Relaxed structures: Fm-3m Cu(100) on Cmcm TlI(010)

15 cells of Cu(100) on 4 of TlI(010), with [035] along [001]; the film is strained by +1.8% and −1.5% in the plane and +0.0% along its normal. The learned potential PET-MAD placed the film on the substrate, for up to three pairs of terminations. DFT then relaxed up to 6 Å on each side of the interface, with the rest of the substrate held and the rest of the film rigid, and the same atoms of each slab alone.

The interface (Cu105I24Tl24), relaxed in r2SCAN+rVV10:
153
Lattice="0 10.4305 0 -9.1852 -5.2152 0 0 0 43.2" pbc="T T F"
Tl -6.891 -1.316 6.878
Tl -6.891 3.899 6.878
Tl -2.299 3.899 6.878
Tl -2.299 9.114 6.878
I -4.598 1.3 7.237
I -0.006 1.3 7.237
I -4.598 6.515 7.237
I -0.006 6.515 7.237
I -6.882 -1.299 10.189
I -2.289 -1.299 10.189
I -6.882 3.916 10.189
I -2.289 3.916 10.189
Tl -4.592 1.306 10.551
Tl 0.001 1.306 10.551
Tl -4.592 6.521 10.551
Tl 0.001 6.521 10.551
Tl -4.593 -1.304 13.29
Tl -4.593 3.911 13.29
Tl 0 3.911 13.29
Tl 0 9.127 13.29
I -6.889 -3.911 13.688
I -6.889 1.304 13.688
I -2.296 1.304 13.688
I -2.296 6.519 13.688
I -4.593 -1.304 16.611
I -4.593 3.911 16.611
I 0 3.911 16.611
I 0 9.127 16.611
Tl -6.889 -3.911 17.01
Tl -6.889 1.304 17.01
Tl -2.296 1.304 17.01
Tl -2.296 6.519 17.01
Tl -2.312 -1.308 19.598
Tl -6.92 -1.313 19.72
Tl -6.89 3.916 19.714
Tl -2.311 3.91 19.727
I -4.607 1.297 20.008
I -0.012 1.299 20.024
I -4.609 6.515 20.024
I -0.009 6.522 20.015
I -2.348 -1.31 22.956
I -7.038 -1.255 23.168
I -6.838 3.838 23.159
I -2.343 3.887 23.186
Tl -4.612 1.193 23.352
Tl -0.082 1.237 23.412
Tl -4.606 6.551 23.421
Tl -0.087 6.605 23.361
Cu -2.397 -1.314 25.75
Cu -7.884 -2.376 25.801
Cu -7.307 0.07 25.797
Cu -6.674 2.516 25.796
Cu -1.171 3.561 25.792
Cu -3.621 4.242 25.802
Cu -6.096 4.962 25.796
Cu -8.531 -4.793 25.915
Cu -5.449 -3.05 25.908
Cu -4.842 -0.619 25.883
Cu -1.782 1.116 25.887
Cu -4.219 1.796 25.931
Cu -9.139 3.208 25.886
Cu -0.578 6.009 25.929
Cu -3.013 6.687 25.89
Cu -6.988 -3.922 27.587
Cu -3.917 -2.168 27.593
Cu -6.39 -1.484 27.599
Cu -8.825 -0.802 27.564
Cu -0.88 -0.458 27.595
Cu -3.3 0.231 27.599
Cu -5.795 0.943 27.575
Cu -8.185 1.644 27.576
Cu -0.251 2.021 27.578
Cu -2.692 2.698 27.596
Cu -5.156 3.389 27.565
Cu -7.59 4.072 27.598
Cu -2.101 5.104 27.596
Cu -4.546 5.782 27.578
Cu -1.496 7.572 27.601
Cu -8.527 -4.787 29.366
Cu -5.453 -3.055 29.367
Cu -7.907 -2.358 29.376
Cu -2.398 -1.314 29.385
Cu -4.854 -0.612 29.376
Cu -7.306 0.075 29.374
Cu -1.779 1.125 29.371
Cu -4.238 1.811 29.36
Cu -6.675 2.512 29.373
Cu -9.127 3.201 29.376
Cu -1.169 3.559 29.379
Cu -3.626 4.245 29.379
Cu -6.073 4.946 29.376
Cu -0.556 5.992 29.361
Cu -3.018 6.678 29.37
Cu -6.99 -3.921 31.144
Cu -3.929 -2.183 31.144
Cu -6.378 -1.488 31.144
Cu -8.828 -0.792 31.144
Cu -0.867 -0.445 31.144
Cu -3.316 0.251 31.144
Cu -5.766 0.946 31.144
Cu -8.215 1.642 31.144
Cu -0.255 1.989 31.144
Cu -2.704 2.685 31.144
Cu -5.153 3.38 31.144
Cu -7.603 4.075 31.144
Cu -2.092 5.118 31.144
Cu -4.541 5.814 31.144
Cu -1.479 7.552 31.144
Cu -8.521 -4.791 32.897
Cu -5.46 -3.052 32.897
Cu -7.909 -2.357 32.897
Cu -2.398 -1.314 32.897
Cu -4.847 -0.619 32.897
Cu -7.297 0.077 32.897
Cu -1.786 1.12 32.897
Cu -4.235 1.815 32.897
Cu -6.684 2.511 32.897
Cu -9.134 3.206 32.897
Cu -1.173 3.554 32.897
Cu -3.623 4.249 32.897
Cu -6.072 4.944 32.897
Cu -0.561 5.987 32.897
Cu -3.01 6.683 32.897
Cu -6.991 -3.924 34.673
Cu -3.929 -2.186 34.673
Cu -6.379 -1.49 34.673
Cu -8.828 -0.795 34.673
Cu -0.868 -0.447 34.673
Cu -3.317 0.248 34.673
Cu -5.767 0.943 34.673
Cu -8.216 1.639 34.673
Cu -0.255 1.986 34.673
Cu -2.705 2.682 34.673
Cu -5.154 3.377 34.673
Cu -7.604 4.073 34.673
Cu -2.092 5.116 34.673
Cu -4.542 5.811 34.673
Cu -1.48 7.549 34.673
Cu -8.521 -4.794 36.389
Cu -5.46 -3.056 36.389
Cu -7.909 -2.361 36.389
Cu -2.398 -1.317 36.389
Cu -4.847 -0.622 36.389
Cu -7.297 0.073 36.389
Cu -1.786 1.116 36.389
Cu -4.235 1.812 36.389
Cu -6.684 2.507 36.389
Cu -9.134 3.202 36.389
Cu -1.173 3.55 36.389
Cu -3.623 4.245 36.389
Cu -6.072 4.941 36.389
Cu -0.561 5.984 36.389
Cu -3.01 6.679 36.389

The strained slab of Fm-3m Cu(100) alone (Cu105), relaxed in r2SCAN+rVV10:
105
Lattice="0 10.4305 0 -9.1852 -5.2152 0 0 0 24" pbc="T T F"
Cu -8.524 -4.793 6.755
Cu -5.458 -3.053 6.755
Cu -7.908 -2.361 6.754
Cu -2.399 -1.314 6.755
Cu -4.85 -0.619 6.755
Cu -7.3 0.074 6.754
Cu -1.786 1.12 6.755
Cu -4.235 1.814 6.755
Cu -6.685 2.509 6.753
Cu -9.135 3.205 6.756
Cu -1.173 3.554 6.755
Cu -3.623 4.248 6.755
Cu -6.073 4.945 6.755
Cu -0.564 5.988 6.756
Cu -3.01 6.682 6.755
Cu -6.991 -3.922 8.474
Cu -3.93 -2.183 8.476
Cu -6.38 -1.488 8.475
Cu -8.829 -0.793 8.475
Cu -0.869 -0.444 8.476
Cu -3.319 0.251 8.475
Cu -5.769 0.946 8.474
Cu -8.216 1.642 8.475
Cu -0.256 1.989 8.476
Cu -2.705 2.684 8.475
Cu -5.155 3.379 8.473
Cu -7.604 4.075 8.474
Cu -2.094 5.118 8.476
Cu -4.543 5.814 8.474
Cu -1.481 7.552 8.476
Cu -8.523 -4.79 10.25
Cu -5.461 -3.051 10.25
Cu -4.849 -0.617 10.25
Cu -4.237 1.816 10.249
Cu -3.625 4.249 10.25
Cu -7.91 -2.356 10.251
Cu -2.4 -1.312 10.251
Cu -7.298 0.079 10.251
Cu -1.787 1.122 10.251
Cu -6.685 2.512 10.25
Cu -9.134 3.208 10.25
Cu -1.174 3.555 10.251
Cu -6.073 4.946 10.251
Cu -0.562 5.989 10.251
Cu -3.013 6.683 10.25
Cu -6.991 -3.92 12.001
Cu -3.93 -2.181 12.001
Cu -6.379 -1.486 12.001
Cu -8.829 -0.791 12.001
Cu -0.868 -0.443 12.001
Cu -3.317 0.252 12.001
Cu -5.767 0.948 12.001
Cu -8.216 1.643 12.001
Cu -0.256 1.991 12.001
Cu -2.705 2.686 12.001
Cu -5.154 3.381 12.001
Cu -7.604 4.077 12.001
Cu -2.093 5.12 12.001
Cu -4.542 5.815 12.001
Cu -1.48 7.554 12.001
Cu -8.523 -4.789 13.754
Cu -5.461 -3.051 13.754
Cu -7.91 -2.355 13.754
Cu -2.399 -1.312 13.754
Cu -4.848 -0.617 13.754
Cu -7.298 0.078 13.754
Cu -1.787 1.121 13.754
Cu -4.236 1.817 13.754
Cu -6.686 2.512 13.754
Cu -9.135 3.208 13.754
Cu -1.174 3.555 13.754
Cu -3.624 4.251 13.754
Cu -6.073 4.946 13.754
Cu -0.562 5.989 13.754
Cu -3.011 6.684 13.754
Cu -6.992 -3.922 15.53
Cu -3.93 -2.184 15.53
Cu -6.38 -1.489 15.53
Cu -8.829 -0.793 15.53
Cu -0.869 -0.446 15.53
Cu -3.318 0.25 15.53
Cu -5.768 0.945 15.53
Cu -8.217 1.64 15.53
Cu -0.256 1.988 15.53
Cu -2.706 2.683 15.53
Cu -5.155 3.379 15.53
Cu -7.605 4.074 15.53
Cu -2.094 5.117 15.53
Cu -4.543 5.813 15.53
Cu -1.481 7.551 15.53
Cu -8.522 -4.793 17.247
Cu -5.461 -3.054 17.247
Cu -7.91 -2.359 17.247
Cu -2.399 -1.316 17.247
Cu -4.848 -0.621 17.247
Cu -7.298 0.075 17.247
Cu -1.786 1.118 17.247
Cu -4.236 1.813 17.247
Cu -6.685 2.509 17.247
Cu -9.135 3.204 17.247
Cu -1.174 3.552 17.247
Cu -3.623 4.247 17.247
Cu -6.073 4.942 17.247
Cu -0.562 5.986 17.247
Cu -3.011 6.681 17.247
